Relaxed structures from a DFT study of a neutral P atom on Si's site in clean Si(001)-2×1, with its top two layers of Ge

They can include metastable forms and reference structures, such as a clean host or a free molecule. Learned potentials proposed many of the starting structures, and made any amorphous part.

A slab (Ge32H32PSi191, net moment 1 μB), relaxed in r2SCAN+rVV10 with the first 64 atoms held:
256
Lattice="15.3748 0 0 0 15.3748 0 0 0 32.5" pbc="T T F"
H 1.133 1.922 6
H 2.711 1.922 6
H 4.977 1.922 6
H 6.554 1.922 6
H 8.82 1.922 6
H 10.398 1.922 6
H 12.664 1.922 6
H 14.242 1.922 6
H 1.133 5.766 6
H 2.711 5.766 6
H 4.977 5.766 6
H 6.554 5.766 6
H 8.82 5.766 6
H 10.398 5.766 6
H 12.664 5.766 6
H 14.242 5.766 6
H 1.133 9.609 6
H 2.711 9.609 6
H 4.977 9.609 6
H 6.554 9.609 6
H 8.82 9.609 6
H 10.398 9.609 6
H 12.664 9.609 6
H 14.242 9.609 6
H 1.133 13.453 6
H 2.711 13.453 6
H 4.977 13.453 6
H 6.554 13.453 6
H 8.82 13.453 6
H 10.398 13.453 6
H 12.664 13.453 6
H 14.242 13.453 6
Si 0 1.922 6.968
Si 3.844 1.922 6.968
Si 7.687 1.922 6.968
Si 11.531 1.922 6.968
Si 0 5.766 6.968
Si 3.844 5.766 6.968
Si 7.687 5.766 6.968
Si 11.531 5.766 6.968
Si 0 9.609 6.968
Si 3.844 9.609 6.968
Si 7.687 9.609 6.968
Si 11.531 9.609 6.968
Si 0 13.453 6.968
Si 3.844 13.453 6.968
Si 7.687 13.453 6.968
Si 11.531 13.453 6.968
Si 0 0 8.327
Si 3.844 0 8.327
Si 7.687 0 8.327
Si 11.531 0 8.327
Si 0 3.844 8.327
Si 3.844 3.844 8.327
Si 7.687 3.844 8.327
Si 11.531 3.844 8.327
Si 0 7.687 8.327
Si 3.844 7.687 8.327
Si 7.687 7.687 8.327
Si 11.531 7.687 8.327
Si 0 11.531 8.327
Si 3.844 11.531 8.327
Si 7.687 11.531 8.327
Si 11.531 11.531 8.327
Si 1.922 0 9.681
Si 5.766 0 9.685
Si 9.609 0 9.68
Si 13.453 0 9.686
Si 1.922 3.841 9.681
Si 5.772 3.844 9.692
Si 9.603 3.844 9.687
Si 13.453 3.841 9.686
Si 1.922 7.687 9.681
Si 5.766 7.687 9.681
Si 9.609 7.687 9.676
Si 13.453 7.687 9.686
Si 1.922 11.533 9.681
Si 5.772 11.531 9.692
Si 9.603 11.53 9.687
Si 13.453 11.534 9.686
Si 1.92 1.921 11.037
Si 5.763 1.921 11.048
Si 9.612 1.921 11.039
Si 13.454 1.921 11.047
Si 1.917 5.765 11.033
Si 9.62 5.779 11.044
Si 13.458 5.764 11.042
Si 1.917 9.61 11.033
Si 9.62 9.596 11.044
Si 13.458 9.61 11.042
Si 1.92 13.454 11.037
Si 5.763 13.454 11.048
Si 9.612 13.454 11.039
Si 13.454 13.454 11.046
Si 5.755 5.779 11.052
Si 5.755 9.596 11.052
Si 0.005 1.92 12.401
Si 3.835 1.92 12.4
Si 7.693 1.927 12.395
Si 11.528 1.92 12.401
Si 0.006 5.763 12.401
Si 3.829 5.758 12.4
Si 7.692 5.771 12.407
Si 11.535 5.758 12.402
Si 0.006 9.611 12.402
Si 3.829 9.617 12.401
Si 7.692 9.603 12.407
Si 11.535 9.617 12.402
Si 7.693 13.447 12.395
Si 0.006 13.454 12.401
Si 3.836 13.455 12.399
Si 11.529 13.456 12.401
Si 3.843 7.687 13.741
Si 11.523 7.688 13.742
Si 0.01 -0.001 13.76
Si 3.834 0 13.759
Si 7.698 -0.001 13.763
Si 11.527 0 13.761
Si 0.007 3.842 13.759
Si 3.829 3.84 13.761
Si 7.694 3.846 13.779
Si 11.525 3.839 13.762
Si 0.011 7.687 13.756
P 7.697 7.687 13.755
Si 0.007 11.532 13.759
Si 3.829 11.536 13.761
Si 7.694 11.528 13.779
Si 11.525 11.536 13.762
Si 1.923 0 15.136
Si 5.765 0 15.096
Si 9.614 0 15.135
Si 13.457 0 15.103
Si 1.917 3.842 15.138
Si 5.756 3.836 15.103
Si 9.613 3.836 15.139
Si 13.454 3.843 15.103
Si 1.931 7.687 15.141
Si 5.777 7.687 15.095
Si 9.606 7.687 15.129
Si 13.452 7.687 15.108
Si 1.917 11.532 15.138
Si 5.756 11.539 15.103
Si 9.613 11.539 15.139
Si 13.454 11.533 15.103
Si 5.787 5.758 16.449
Si 5.786 9.617 16.447
Si 1.921 1.92 16.503
Si 5.766 1.915 16.454
Si 9.609 1.916 16.507
Si 13.453 1.922 16.454
Si 1.922 5.765 16.502
Si 9.593 5.758 16.498
Si 13.453 5.764 16.454
Si 1.922 9.609 16.502
Si 9.593 9.617 16.498
Si 13.454 9.611 16.453
Si 1.921 13.454 16.503
Si 5.766 13.46 16.455
Si 9.61 13.458 16.507
Si 13.453 13.453 16.455
Si 3.869 1.922 17.835
Si 7.66 1.918 17.836
Si 11.559 1.928 17.837
Si 15.349 1.923 17.837
Si 3.875 5.774 17.827
Si 11.553 5.776 17.832
Si 15.349 5.772 17.839
Si 3.875 9.598 17.827
Si 11.555 9.599 17.83
Si 15.35 9.604 17.839
Si 11.558 13.447 17.839
Si 3.869 13.45 17.835
Si 7.66 13.457 17.836
Si 15.349 13.453 17.837
Si 7.664 5.769 17.852
Si 7.663 9.605 17.85
Si 3.876 -0.001 19.191
Si 7.64 0 19.201
Si 11.557 0.001 19.185
Si 15.324 0.001 19.196
Si 3.907 3.847 19.19
Si 7.666 3.836 19.193
Si 15.345 3.847 19.192
Si 11.568 3.85 19.199
Si 3.878 7.686 19.197
Si 7.643 7.688 19.216
Si 11.551 7.689 19.199
Si 15.318 7.688 19.206
Si 3.907 11.525 19.19
Si 7.665 11.538 19.191
Si 11.568 11.523 19.198
Si 15.345 11.529 19.191
Si 1.914 0 20.467
Si 9.604 0.003 20.471
Si 1.938 3.852 20.462
Si 9.613 3.857 20.49
Si 1.912 7.687 20.472
Si 9.602 7.691 20.496
Si 1.939 11.523 20.462
Si 9.612 11.518 20.486
Si 13.432 0.001 20.623
Si 5.792 3.845 20.63
Si 13.467 3.858 20.63
Si 5.749 7.685 20.643
Si 13.428 7.688 20.642
Si 5.792 11.525 20.63
Si 13.467 11.518 20.63
Si 5.75 15.372 20.635
Si 1.93 1.927 21.794
Si 9.611 1.922 21.805
Si 1.93 5.766 21.807
Si 9.631 5.772 21.828
Si 1.929 9.609 21.807
Si 9.63 9.609 21.833
Si 1.931 13.449 21.794
Si 9.613 13.455 21.796
Si 5.783 1.922 22.012
Si 13.443 1.926 21.998
Si 5.797 5.758 22.019
Si 13.423 5.768 22.028
Si 5.796 9.611 22.02
Si 13.424 9.609 22.028
Si 5.784 13.447 22.01
Si 13.444 13.451 21.995
Ge 0.057 1.795 23.326
Ge 3.795 2.059 23.338
Ge 3.803 5.631 23.34
Ge 0.051 5.905 23.337
Ge 0.051 9.468 23.336
Ge 3.801 9.74 23.338
Ge 3.797 13.314 23.339
Ge 11.472 13.316 23.342
Ge 0.057 13.579 23.325
Ge 7.765 13.562 23.349
Ge 7.76 1.79 23.359
Ge 11.474 2.07 23.351
Ge 11.448 5.708 23.371
Ge 7.77 5.922 23.367
Ge 7.764 9.428 23.376
Ge 11.45 9.677 23.372
Ge 10.561 0.004 24.173
Ge 0.978 3.85 24.171
Ge 8.693 3.853 24.18
Ge 2.882 7.686 24.184
Ge 0.977 11.523 24.169
Ge 8.694 11.498 24.176
Ge 2.871 15.373 24.165
Ge 10.74 7.692 24.586
Ge 0.506 -0.001 25.006
Ge 3.342 3.844 25.027
Ge 11.05 3.871 25.018
Ge 0.514 7.687 25.028
Ge 3.339 11.527 25.025
Ge 11.051 11.518 25.016
Ge 8.199 15.361 25.032
Ge 8.214 7.674 25.089
